Relaxed structures from a DFT study of the aqueous cleavage of the Si-N bond of Si(NHSiH3)3-NH2 (a cluster model of silicon nitride) by HF2⁻; 3 further explicit waters

They can include metastable forms and fragments. Learned potentials proposed many of the starting structures.

The reactants' complex (2 F, 21 H, 4 N, 3 O and 4 Si atoms, charge -1, singlet), relaxed in B3LYP-D4 in a continuum of water:
34
pbc="F F F"
Si -2.838 -1.373 -1.217
N -1.113 -1.339 -1.404
Si -0.027 -0.285 -0.617
N 0.647 0.838 -1.699
Si 0.096 1.192 -3.3
N -0.774 0.484 0.7
Si -1.106 2.174 0.865
N 1.325 -1.295 0.045
F 3.174 0.269 1.111
F 0.609 -2.544 2.267
O 2.096 -0.61 3.391
O 2.847 2.367 -0.343
O -1.689 -1.506 2.759
H -3.258 -1.938 0.091
H -3.386 -2.225 -2.299
H -3.412 -0.009 -1.32
H -0.728 -2.014 -2.067
H 1.433 1.408 -1.351
H -1.359 1.488 -3.329
H 0.843 2.381 -3.778
H 0.335 0.07 -4.245
H -1.11 -0.115 1.469
H -1.821 2.713 -0.32
H -1.96 2.343 2.067
H 0.126 2.986 1.042
H 1.72 -1.936 -0.652
H 2.118 -0.685 0.407
H 1.016 -1.875 0.881
H 2.531 -0.238 2.585
H 1.54 -1.346 3.038
H 2.295 2.977 0.167
H 2.989 1.582 0.264
H -0.819 -1.968 2.578
H -2.34 -1.971 2.214

The products' complex (2 F, 21 H, 4 N, 3 O and 4 Si atoms, charge -1, singlet), relaxed in B3LYP-D4 in a continuum of water:
34
pbc="F F F"
Si -0.239 -1.302 -1.963
N -0.269 -0.797 -0.31
Si -0.37 0.878 0.225
N 1.057 1.876 0.135
Si 1.527 2.895 -1.169
N -1.913 1.509 0.726
Si -3.141 2.159 -0.286
N 3.15 -0.858 0.074
F 0.011 0.417 1.872
F -0.766 1.347 -1.437
O -0.127 -3.697 1.913
O 1.757 -1.663 2.325
O -2.393 -2.159 1.023
H 0.055 -2.762 -1.963
H -1.548 -1.11 -2.635
H 0.806 -0.653 -2.8
H 0.26 -1.407 0.312
H 1.603 1.96 0.99
H 1.836 2.156 -2.421
H 0.534 3.947 -1.517
H 2.775 3.594 -0.752
H -2.135 1.434 1.716
H -4.293 2.512 0.591
H -2.745 3.4 -1.003
H -3.65 1.21 -1.313
H 4.137 -0.612 0.169
H 2.645 0.004 -0.152
H 3.077 -1.47 -0.741
H 0.553 -2.994 2.037
H -0.932 -3.217 1.627
H 2.321 -1.449 1.522
H 1.136 -0.908 2.353
H -2.945 -2.626 0.377
H -1.773 -1.611 0.478

An intermediate (2 F, 21 H, 4 N, 3 O and 4 Si atoms, charge -1, singlet), relaxed in B3LYP-D4 in a continuum of water:
34
pbc="F F F"
Si -1.377 -0.199 2.69
N -0.474 0.552 1.434
Si 0.704 -0.22 0.418
N 2.399 -0.181 0.822
Si 3.23 -1.299 1.835
N 0.169 -1.074 -1.02
Si 0.075 -2.794 -1.172
N 0.897 1.446 -0.636
F 0.533 -1.701 1.34
F -1.554 2.263 -1.744
O -2.667 -0.09 -1.196
O -0.569 1.113 -3.901
O -1.796 3.348 0.622
H -0.544 -0.671 3.828
H -2.201 -1.357 2.247
H -2.316 0.826 3.226
H -0.782 1.499 1.207
H 2.971 0.583 0.47
H 4.644 -0.837 1.924
H 2.7 -1.365 3.223
H 3.253 -2.69 1.31
H 0.254 -0.59 -1.914
H -1.033 -3.379 -0.375
H -0.199 -3.086 -2.606
H 1.323 -3.514 -0.805
H 1.574 1.351 -1.398
H 0.002 1.755 -1.064
H 1.227 2.222 -0.054
H -1.827 -0.563 -1.031
H -2.348 0.824 -1.398
H -0.961 1.557 -3.105
H -0.873 0.196 -3.841
H -1.763 2.958 -0.292
H -2.674 3.117 0.96
